Hexagonal Ba3SSe2 from first principles

Ba3SSe2 was derived from Ca3SSe2 (P-6m2; itself a randomly generated crystal) by rearranging the S and Se atoms into a pattern of space group P-6m2, then replacing Ca by Ba.

VASP relaxed the cell in PBE, with PBE PAW potentials (S, Se, Ba_sv), a 450 eV cutoff, Gaussian smearing of 0.02 eV. That geometry also served for the hybrid HSE06@PBE (GPAW). A copy was also relaxed with the machine-learned potential PET-OMat-S+D3(BJ).

Computing times, on virtual CPUs of a shared server
Method | k-points | One run
PBE (VASP) | 7×7×1 | not given
r2SCAN+D4 (VASP) | 7×7×1 | not given
HSE06@PBE (GPAW) | 4×4×1 | 2.3 min on 4 CPUs
PET-OMat-S+D3(BJ) | n/a | under 1 s on 1 CPU
One run is the wall time to compute the 12-atom cell from scratch, at fixed geometry with those k-points, plus any analysis of its bands, orbitals and charges, which differs between methods.

The formation energy's elemental references include the S8 molecule.

The crystal is hexagonal (P-6m2). Its primitive cell in extended XYZ format, in Å:
12
Lattice="4.5942 0 0 -2.2971 3.9787 0 0 0 23.687" pbc="T T T"
Se 0 0 0.114
Se 0 0 11.73
Se 2.297 1.326 15.747
Se 2.297 1.326 19.783
Ba 0 2.652 2.154
Ba 0 2.652 13.769
Ba 0 0 5.922
Ba 0 0 17.765
Ba 0 2.652 9.689
Ba 0 2.652 21.762
S 2.297 1.326 4.007
S 2.297 1.326 7.837

Band gap (eV): PBE gives 2.07, HSE06@PBE gives 2.95
Formation energy (eV/atom): PBE gives −2.001, PET-OMat-S+D3(BJ) gives −2.069
Volume per atom (Å³): PBE gives 36.08, PET-OMat-S+D3(BJ) gives 34.85
Bulk modulus (GPa): PBE gives 37, PET-OMat-S+D3(BJ) gives 39
Harmonic-mean electron mass (m_e): PBE gives 0.617

In PBE the gap is indirect; the valence edge is mainly Se p and S p; the conduction edge is mainly Ba d.

At 0 K, PBE finds no imaginary vibration at the zone centre.